Relaxed surfaces of AgPdPt (Imm2)

Miller indices refer to the conventional cell with roughly a = 2.8 Å, b = 4.0 Å, c = 8.4 Å. A slab's termination, or an adsorbate's site, needn't be the most stable one. Unless it was free, the lattice is the bulk crystal's, which may come from another functional.

A (013) slab (7 Ag, 7 Pd and 7 Pt atoms), relaxed in r2SCAN with the first 9 atoms held:
21
Lattice="2.7542 0 0 1.3771 7.4142 0 0 0 28.296" pbc="T T F"
Ag 1.377 2.63 11.838
Pd 2.754 5.112 11.822
Pt 2.754 0.148 11.852
Pd 1.377 1.046 14.133
Ag 1.377 5.977 14.149
Pt 2.754 3.496 14.163
Pd 1.377 4.393 16.443
Ag 2.754 1.911 16.46
Pt 2.754 6.844 16.474
Ag 2.753 3.316 7.108
Pt 1.376 0.809 7.28
Pd 1.377 5.857 7.278
Pd 2.754 1.795 9.491
Pt 1.377 4.214 9.487
Ag 2.754 6.703 9.58
Ag 2.754 5.247 18.716
Pd 2.754 0.323 18.786
Pt 1.378 2.743 18.828
Pd 2.755 3.738 21.01
Pt 1.378 6.096 21.03
Ag 1.378 1.166 21.188

A (110) slab (7 Ag, 7 Pd and 7 Pt atoms), relaxed in r2SCAN:
21
Lattice="4.8759 0 0 -2.4012 4.2436 0 0 0 28.0838" pbc="T T F"
Ag 0.014 0.04 7.052
Pd 0.042 2.874 7.226
Pt 2.494 1.491 7.294
Ag 0.758 1.323 9.469
Pt 3.237 2.767 9.498
Pd 0.807 4.172 9.485
Pt -0.864 4.056 11.743
Pd 3.953 1.251 11.767
Ag 1.543 2.649 11.765
Pt 2.327 1.162 14.042
Pd -0.131 2.596 14.042
Ag 2.34 3.998 14.042
Ag 0.647 1.112 16.319
Pt 3.113 2.514 16.341
Pd 0.65 3.947 16.317
Pd 3.835 1.003 18.599
Ag 1.414 2.448 18.615
Pt -1.022 3.824 18.586
Pt 2.123 0.855 20.79
Pd -0.288 2.309 20.858
Ag 2.165 3.728 21.032

A (015) slab (10 Ag, 10 Pd and 10 Pt atoms), relaxed in r2SCAN with the first 12 atoms held:
30
Lattice="2.7542 0 0 1.3771 11.0071 0 0 0 29.4286" pbc="T T F"
Ag 1.377 0.268 11.87
Pt 1.377 8.852 12.405
Pd 2.754 6.45 12.889
Ag 1.377 4.026 13.426
Pt 2.754 1.603 13.961
Pd 2.754 10.208 14.446
Ag 1.377 7.784 14.983
Pt 2.754 5.361 15.518
Pd 1.377 2.959 16.002
Ag 2.754 0.535 16.539
Pt 2.754 9.119 17.075
Pd 1.377 6.717 17.559
Ag 1.377 10.898 7.265
Pt 2.754 8.493 7.809
Pd 1.377 6.205 8.282
Ag 2.754 3.729 8.638
Pt 1.377 1.341 9.262
Pd 1.377 9.932 9.811
Ag 2.754 7.503 10.371
Pt 1.377 5.061 10.8
Pd 2.754 2.691 11.294
Ag 2.754 4.345 18.133
Pt 1.377 1.876 18.647
Pd 1.377 10.482 19.121
Ag 2.754 7.981 19.584
Pt 1.377 5.511 20.477
Pd 2.754 3.201 20.624
Ag 1.377 0.806 21.301
Pt 1.377 9.398 21.641
Pd 2.755 7.15 22.131

A (012) slab (10 Ag, 10 Pd and 10 Pt atoms), relaxed in r2SCAN with the first 12 atoms held:
30
Lattice="2.7542 0 0 0 11.7111 0 0 0 28.556" pbc="T T F"
Pd 1.377 8.09 11.589
Pt 0 10.486 12.103
Ag 1.377 1.21 12.578
Pd 0 3.647 13.052
Pt 1.377 6.043 13.566
Ag 0 8.479 14.041
Pd 1.377 10.916 14.515
Pt 0 1.601 15.029
Ag 1.377 4.036 15.504
Pd 0 6.473 15.978
Pt 1.377 8.869 16.492
Ag 0 11.305 16.967
Pd 0 9.762 7.372
Pt 1.377 0.352 7.79
Ag 0 2.832 8.079
Pd 1.377 5.285 8.73
Pt 0 7.621 9.035
Ag 1.377 10.069 9.733
Pd 0 0.868 10.134
Pt 1.377 3.246 10.586
Ag 0 5.68 11.135
Pd 1.377 2.012 17.475
Pt 0 4.375 17.984
Ag 1.377 6.855 18.376
Pd 0 9.312 18.891
Pt 1.377 11.672 19.443
Ag 0 2.355 19.994
Pd 1.377 4.878 20.32
Pt 0 7.151 20.805
Ag 1.377 9.548 21.299
